Relaxed point defects in W2Hf2AlC3 (P63/mmc)

Each is one defect in a periodic cell, named by the atoms that it adds and removes. Nearby atoms may have rearranged, and its site needn't be the most stable one. Unless it was free, the lattice is the bulk crystal's, which may come from another functional.

One Al vacancy (Al13C42Hf28W28), relaxed in r2SCAN:
111
Lattice="-7.8376 -2.715 0 6.2701 -5.4301 0 0 0 24.0555" pbc="T T T"
C -3.136 -5.431 0.01
C 0 -5.429 0.01
C 3.134 -5.431 0.009
C -7.836 -2.715 0.01
C -4.702 -2.715 0.009
C -1.568 -2.714 0.009
C 1.568 -2.715 0.01
Hf -1.568 -6.335 1.382
Hf 1.567 -6.335 1.375
Hf -6.264 -3.621 1.381
Hf -3.135 -3.621 1.375
Hf -0.002 -3.615 1.381
Hf 3.132 -3.625 1.381
Hf -1.567 -0.904 1.375
C 0.002 -7.24 2.772
C -4.684 -4.538 2.781
C -1.568 -4.523 2.772
C 1.547 -4.535 2.781
C 4.701 -4.527 2.772
C -3.135 -1.81 2.772
C 0.002 -1.788 2.781
W -3.151 -5.422 3.925
W 0.015 -5.42 3.925
W 3.153 -5.433 3.94
W -4.709 -2.698 3.94
W -1.579 -2.73 3.94
W 1.568 -2.715 3.946
W 0.001 -0.018 3.925
Al 1.518 -6.32 6.014
Al -3.123 -3.67 6.014
Al -0.019 -3.675 6.014
Al -6.308 -3.576 6.014
Al 3.192 -3.609 6.014
Al -1.53 -0.87 6.014
W -3.151 -5.422 8.102
W 0.015 -5.42 8.102
W 3.153 -5.433 8.088
W -4.709 -2.698 8.088
W -1.579 -2.73 8.088
W 1.568 -2.715 8.082
W 0.001 -0.018 8.102
C -4.684 -4.538 9.247
C 1.547 -4.535 9.247
C 0.002 -1.788 9.247
C 0.002 -7.24 9.256
C -1.568 -4.523 9.256
C 4.701 -4.527 9.256
C -3.135 -1.81 9.256
Hf -1.568 -6.335 10.646
Hf -6.264 -3.621 10.647
Hf -0.002 -3.615 10.647
Hf 3.132 -3.625 10.647
Hf 1.567 -6.335 10.653
Hf -3.135 -3.621 10.653
Hf -1.567 -0.904 10.653
C -3.136 -5.431 12.018
C 0 -5.429 12.018
C 3.134 -5.431 12.019
C -7.836 -2.715 12.018
C -4.702 -2.715 12.019
C -1.568 -2.714 12.019
C 1.568 -2.715 12.018
Hf 0 -7.239 13.381
Hf -4.703 -4.526 13.38
Hf -1.568 -4.526 13.381
Hf 1.567 -4.524 13.38
Hf 4.703 -4.525 13.381
Hf -3.135 -1.81 13.381
Hf 0.001 -1.81 13.38
C -1.568 -6.335 14.778
C 1.567 -6.335 14.778
C -6.27 -3.62 14.778
C -3.135 -3.62 14.778
C 0 -3.62 14.778
C 3.135 -3.62 14.778
C -1.567 -0.905 14.778
W -3.136 -5.43 15.943
W 0 -5.429 15.943
W 3.135 -5.431 15.944
W -4.702 -2.715 15.944
W -1.568 -2.714 15.944
W 1.568 -2.715 15.943
W 0.001 0 15.943
Al 0 -7.24 18.042
Al -4.703 -4.524 18.042
Al -1.568 -4.525 18.042
Al 1.569 -4.525 18.042
Al 4.703 -4.525 18.042
Al -3.135 -1.81 18.042
Al -0.001 -1.811 18.042
W -3.136 -5.43 20.14
W 0 -5.429 20.14
W 3.135 -5.431 20.14
W -4.702 -2.715 20.14
W -1.568 -2.714 20.14
W 1.568 -2.715 20.14
W 0.001 0 20.14
C -1.568 -6.335 21.305
C 1.567 -6.335 21.305
C -6.27 -3.62 21.306
C -3.135 -3.62 21.305
C 0 -3.62 21.306
C 3.135 -3.62 21.306
C -1.567 -0.905 21.305
Hf 0 -7.239 22.702
Hf -4.703 -4.526 22.703
Hf -1.568 -4.526 22.702
Hf 1.567 -4.524 22.703
Hf 4.703 -4.525 22.702
Hf -3.135 -1.81 22.702
Hf 0.001 -1.81 22.703
